Relaxed surfaces of HfRu3B (Pm-3m)

Miller indices refer to the conventional cell with roughly a = 4.1 Å. A slab's termination, or an adsorbate's site, needn't be the most stable one. Unless it was free, the lattice is the bulk crystal's, which may come from another functional.

A (111) slab (8 B, 8 Hf and 24 Ru atoms), relaxed in RPBE:
40
Lattice="5.8503 0 0 0 10.133 0 0 0 24.5535" pbc="T T F"
B 0 0.028 7.533
Ru 1.414 0.827 8.745
Ru 4.437 0.827 8.745
Ru 0 8.513 8.717
Ru 2.925 3.482 8.815
Ru 1.604 5.856 8.793
Ru 4.247 5.856 8.793
Hf 0 3.381 8.908
Hf 2.925 8.478 8.874
B 0 6.677 9.716
B 2.925 1.751 9.849
Hf 0 0.003 11.008
Ru 2.925 0.013 11.048
Ru 1.443 7.589 11.03
Ru 4.408 7.589 11.03
Ru 1.447 2.546 11.095
Ru 4.403 2.546 11.095
Ru 0 5.061 11.09
Hf 2.925 5.061 11.102
B 2.925 8.423 12.214
B 0 3.399 12.34
Ru 0 1.676 13.506
Hf 2.925 1.686 13.546
Ru 1.483 4.233 13.523
Ru 4.368 4.233 13.523
Hf 0 6.761 13.452
Ru 2.925 6.761 13.464
Ru 1.478 9.276 13.459
Ru 4.372 9.276 13.459
B 0 10.071 14.705
B 2.925 5.145 14.837
Hf 2.925 8.441 15.645
Hf 0 3.344 15.679
Ru 0 8.339 15.739
Ru 1.512 0.862 15.808
Ru 4.339 0.862 15.808
Ru 2.925 3.309 15.836
Ru 1.321 5.966 15.76
Ru 4.529 5.966 15.76
B 2.925 1.661 17.02

A (111) slab with CO added as an adsorbate (16 B, 1 C, 16 Hf, 1 O and 48 Ru atoms), relaxed in RPBE with the first 42 atoms held:
82
Lattice="5.8503 10.133 0 -5.8503 10.133 0 0 0 24.5535" pbc="T T F"
B 0 0.028 6.283
B 0 10.161 6.283
Ru -1.604 5.856 7.543
Ru 1.604 5.856 7.543
Ru 0 8.513 7.467
Ru -4.437 10.96 7.495
Ru -1.414 10.96 7.495
Ru 1.414 10.96 7.495
Ru 4.437 10.96 7.495
Ru -1.604 15.989 7.543
Ru 1.604 15.989 7.543
Ru 0 18.646 7.467
Hf -2.925 8.478 7.624
Hf 2.925 8.478 7.624
Ru -2.925 13.615 7.565
Ru 2.925 13.615 7.565
Hf 0 3.381 7.658
Hf 0 13.514 7.658
B 0 6.677 8.466
B 0 16.81 8.466
B -2.925 11.884 8.599
B 2.925 11.884 8.599
Hf 0 0.003 9.758
Ru -1.447 2.546 9.845
Ru 1.447 2.546 9.845
Ru 0 5.061 9.84
Ru -1.443 7.589 9.78
Ru 1.443 7.589 9.78
Ru -2.925 10.146 9.798
Hf 0 10.136 9.758
Ru 2.925 10.146 9.798
Ru -1.447 12.679 9.845
Ru 1.447 12.679 9.845
Ru 0 15.194 9.84
Ru -1.443 17.722 9.78
Ru 1.443 17.722 9.78
Hf -2.925 15.194 9.852
Hf 2.925 15.194 9.852
B -2.925 8.423 10.964
B 2.925 8.423 10.964
B 0 3.399 11.09
B 0 13.532 11.09
Hf 0.001 6.729 12.198
Ru -2.922 6.762 12.218
Ru 2.922 6.762 12.218
Ru -4.371 9.277 12.211
Ru -1.477 9.283 12.207
Ru 1.477 9.282 12.207
Ru 4.371 9.276 12.211
Ru 0 11.808 12.248
Hf 0 16.895 12.2
Ru 0 1.679 12.258
Ru -1.484 4.231 12.273
Ru 1.484 4.231 12.273
Hf -2.917 11.813 12.303
Hf 2.917 11.812 12.304
Ru -1.48 14.367 12.273
Ru 1.48 14.367 12.273
B 0 10.064 13.454
B 0 20.209 13.454
B -2.93 5.14 13.579
B 2.928 5.14 13.579
Hf 0 3.367 14.434
Hf 2.91 8.449 14.393
Hf -2.909 8.452 14.394
Hf 0 13.461 14.434
Ru -1.327 5.945 14.502
Ru 1.326 5.946 14.503
Ru -1.314 16.092 14.508
Ru 1.313 16.096 14.507
Ru 0.003 18.481 14.492
Ru -0.002 8.338 14.62
Ru -4.337 10.995 14.562
Ru -1.498 11.005 14.566
Ru 1.498 11.005 14.567
Ru 4.337 10.995 14.562
Ru -2.928 13.442 14.585
Ru 2.929 13.44 14.584
B -2.921 11.799 15.769
B 2.921 11.798 15.77
C -0.014 8.004 16.481
O -0.026 7.89 17.645

A (111) slab with CO added as an adsorbate (16 B, 1 C, 16 Hf, 1 O and 48 Ru atoms), relaxed in RPBE with the first 42 atoms held:
82
Lattice="5.8503 10.133 0 -5.8503 10.133 0 0 0 24.5535" pbc="T T F"
B 0 0.028 6.283
B 0 10.161 6.283
Ru -1.604 5.856 7.543
Ru 1.604 5.856 7.543
Ru 0 8.513 7.467
Ru -4.437 10.96 7.495
Ru -1.414 10.96 7.495
Ru 1.414 10.96 7.495
Ru 4.437 10.96 7.495
Ru -1.604 15.989 7.543
Ru 1.604 15.989 7.543
Ru 0 18.646 7.467
Hf -2.925 8.478 7.624
Hf 2.925 8.478 7.624
Ru -2.925 13.615 7.565
Ru 2.925 13.615 7.565
Hf 0 3.381 7.658
Hf 0 13.514 7.658
B 0 6.677 8.466
B 0 16.81 8.466
B -2.925 11.884 8.599
B 2.925 11.884 8.599
Hf 0 0.003 9.758
Ru -1.447 2.546 9.845
Ru 1.447 2.546 9.845
Ru 0 5.061 9.84
Ru -1.443 7.589 9.78
Ru 1.443 7.589 9.78
Ru -2.925 10.146 9.798
Hf 0 10.136 9.758
Ru 2.925 10.146 9.798
Ru -1.447 12.679 9.845
Ru 1.447 12.679 9.845
Ru 0 15.194 9.84
Ru -1.443 17.722 9.78
Ru 1.443 17.722 9.78
Hf -2.925 15.194 9.852
Hf 2.925 15.194 9.852
B -2.925 8.423 10.964
B 2.925 8.423 10.964
B 0 3.399 11.09
B 0 13.532 11.09
Ru 0 1.661 12.232
Ru -2.954 6.755 12.205
Hf 0 6.751 12.204
Ru 2.954 6.755 12.205
Ru -4.379 9.275 12.196
Ru -1.48 9.271 12.203
Ru 1.48 9.271 12.203
Ru 4.379 9.275 12.196
Ru 0 11.802 12.243
Hf 0 16.886 12.208
Ru -1.47 4.235 12.305
Ru 1.47 4.235 12.305
Hf -2.922 11.821 12.292
Hf 2.922 11.821 12.292
Ru -1.481 14.364 12.271
Ru 1.481 14.364 12.271
B 0 10.063 13.442
B 0 20.217 13.449
B -2.923 5.15 13.592
B 2.923 5.15 13.592
Hf -2.956 8.466 14.388
Hf 2.956 8.466 14.388
Hf 0 13.443 14.436
Hf 0 3.258 14.492
Ru 0 8.323 14.459
Ru -1.504 10.989 14.548
Ru 1.504 10.989 14.548
Ru -1.294 16.06 14.515
Ru 1.294 16.06 14.515
Ru 0 18.498 14.499
Ru -1.343 6.041 14.557
Ru 1.343 6.041 14.557
Ru -4.319 10.975 14.551
Ru 4.319 10.975 14.551
Ru -2.883 13.434 14.579
Ru 2.883 13.434 14.579
C 0 5.283 15.843
B -2.919 11.782 15.765
B 2.919 11.782 15.765
O 0 4.288 16.594
